Relaxed structures: P63/mmc PtSb(10-10) on Pnma NiSi(001)

3 cells of PtSb(10-10) on 4 of NiSi(001), with [1-21-3] along [010]; the film is strained by +3.7% and −4.8% in the plane and +0.9% along its normal. The learned potential PET-MAD placed the film on the substrate, for up to three pairs of terminations. DFT then relaxed up to 6 Å on each side of the interface, with the rest of the substrate held and the rest of the film rigid, and the same atoms of each slab alone.

The interface (40 Ni, 24 Pt, 24 Sb and 40 Si atoms), relaxed in r2SCAN+rVV10:
128
Lattice="6.657 0 0 0 10.218 0 0 0 40.96" pbc="T T F"
Si 2.498 0.936 6.813
Si 5.826 0.936 6.813
Si 2.498 6.045 6.813
Si 5.826 6.045 6.813
Ni 0.832 2.421 7.23
Ni 4.16 2.421 7.23
Ni 0.832 7.53 7.23
Ni 4.16 7.53 7.23
Ni 0.833 5.022 7.892
Ni 4.161 5.022 7.892
Ni 0.833 10.131 7.892
Ni 4.161 10.131 7.892
Si 2.496 3.463 8.367
Si 5.825 3.463 8.367
Si 2.496 8.572 8.367
Si 5.825 8.572 8.367
Si 0.832 1.612 9.385
Si 4.161 1.612 9.385
Si 0.832 6.721 9.385
Si 4.161 6.721 9.385
Ni 2.496 0.024 9.94
Ni 5.825 0.024 9.94
Ni 2.496 5.133 9.94
Ni 5.825 5.133 9.94
Ni 2.496 2.599 10.6
Ni 5.825 2.599 10.6
Ni 2.496 7.708 10.6
Ni 5.825 7.708 10.6
Si 0.833 4.193 11.197
Si 4.161 4.193 11.197
Si 0.833 9.302 11.197
Si 4.161 9.302 11.197
Si 2.496 0.914 12.112
Si 5.825 0.914 12.112
Si 2.496 6.023 12.112
Si 5.825 6.023 12.112
Ni 0.832 2.513 12.7
Ni 4.161 2.513 12.7
Ni 0.832 7.622 12.7
Ni 4.161 7.622 12.7
Ni 0.832 5.068 13.383
Ni 4.161 5.068 13.383
Ni 0.832 10.177 13.383
Ni 4.161 10.177 13.383
Si 2.496 3.469 13.971
Si 5.825 3.469 13.971
Si 2.496 8.578 13.971
Si 5.825 8.578 13.971
Si 0.798 1.635 14.907
Si 4.191 1.624 14.923
Si 0.831 6.738 14.901
Si 4.17 6.76 14.898
Ni 2.469 0.022 15.46
Ni 5.798 5.132 15.51
Ni 2.524 5.168 15.482
Ni 5.839 0.016 15.56
Ni 2.486 2.602 16.095
Ni 2.496 7.697 16.132
Ni 5.83 2.56 16.23
Ni 5.842 7.689 16.158
Si 0.869 4.213 16.738
Si 4.119 4.175 16.792
Si 0.822 9.253 16.843
Si 4.158 9.266 16.776
Si 2.483 0.87 17.561
Si 5.801 5.935 17.735
Si 2.545 6.197 17.79
Si 5.827 1.008 18.045
Ni 1.043 2.511 18.229
Ni 3.905 2.495 18.247
Ni 4.422 7.641 18.328
Ni 0.638 7.604 18.403
Ni 0.929 5.048 18.894
Ni 3.924 10.075 18.929
Si 5.835 3.453 18.969
Ni 4.037 4.983 18.962
Ni 1.107 10.069 18.997
Si 2.655 8.155 19.603
Si 5.822 9.071 19.633
Si 2.356 3.511 19.81
Sb 0.445 6.614 20.898
Sb 2.584 0.34 21.067
Sb 4.905 3.685 21.314
Pt 0.162 9.508 21.711
Pt 2.527 7.859 22.015
Pt 2.546 2.837 22.084
Pt 4.824 6.22 22.246
Pt 4.786 1.054 22.418
Pt 0.388 4.419 22.66
Sb 4.784 8.752 23.317
Sb 0.389 1.858 23.464
Sb 2.605 5.478 23.506
Sb 1.465 8.799 24.419
Sb 3.637 2.08 24.613
Sb 5.851 5.496 24.702
Pt 5.872 8.05 25.742
Pt 3.663 9.698 25.748
Pt 1.44 1.099 25.819
Pt 5.899 2.885 25.821
Pt 3.653 4.609 25.868
Pt 1.435 6.366 25.862
Sb 5.866 0.364 27.055
Sb 1.428 3.77 27.055
Sb 3.647 7.176 27.055
Sb 2.539 0.363 28.198
Sb 4.758 3.769 28.198
Sb 0.32 7.175 28.198
Pt 4.757 1.217 29.432
Pt 2.541 2.911 29.43
Pt 0.319 4.623 29.432
Pt 4.76 6.317 29.43
Pt 2.538 8.029 29.432
Pt 0.322 9.723 29.43
Sb 0.32 2.064 30.639
Sb 2.539 5.47 30.639
Sb 4.758 8.876 30.639
Sb 3.648 2.061 31.855
Sb 5.867 5.467 31.855
Sb 1.429 8.873 31.855
Pt 1.396 1.176 32.945
Pt 5.902 2.935 32.949
Pt 3.615 4.582 32.945
Pt 1.464 6.341 32.949
Pt 5.834 7.988 32.945
Pt 3.683 9.747 32.949
Sb 5.868 0.358 34.222
Sb 1.43 3.764 34.222
Sb 3.649 7.17 34.222

The strained slab of P63/mmc PtSb(10-10) alone (24 Pt and 24 Sb atoms), relaxed in r2SCAN+rVV10:
48
Lattice="6.657 0 0 0 10.218 0 0 0 26.88" pbc="T T F"
Sb 2.553 0.315 6.87
Sb 4.772 3.721 6.871
Sb 0.334 7.128 6.87
Pt 4.74 1.131 8.13
Pt 2.588 2.894 8.127
Pt 0.302 4.537 8.13
Pt 4.807 6.3 8.127
Pt 2.521 7.943 8.13
Pt 0.369 9.706 8.127
Sb 0.335 2.015 9.202
Sb 2.554 5.421 9.202
Sb 4.773 8.826 9.202
Sb 3.664 2.018 10.437
Sb 5.883 5.425 10.437
Sb 1.445 8.83 10.437
Pt 1.433 1.163 11.636
Pt 5.896 2.875 11.636
Pt 3.652 4.569 11.636
Pt 1.458 6.281 11.636
Pt 5.871 7.975 11.636
Pt 3.677 9.687 11.636
Sb 5.882 0.318 12.87
Sb 1.444 3.724 12.87
Sb 3.663 7.13 12.87
Sb 2.554 0.317 14.014
Sb 4.773 3.723 14.014
Sb 0.335 7.129 14.014
Pt 4.773 1.171 15.247
Pt 2.557 2.865 15.245
Pt 0.335 4.577 15.247
Pt 4.776 6.271 15.245
Pt 2.554 7.983 15.247
Pt 0.338 9.677 15.245
Sb 0.336 2.018 16.454
Sb 2.555 5.424 16.454
Sb 4.774 8.83 16.454
Sb 3.664 2.014 17.671
Sb 5.883 5.42 17.671
Sb 1.445 8.826 17.671
Pt 1.412 1.13 18.761
Pt 5.918 2.889 18.764
Pt 3.631 4.536 18.761
Pt 1.48 6.295 18.764
Pt 5.85 7.942 18.761
Pt 3.699 9.701 18.764
Sb 5.884 0.311 20.037
Sb 1.446 3.717 20.037
Sb 3.665 7.123 20.037
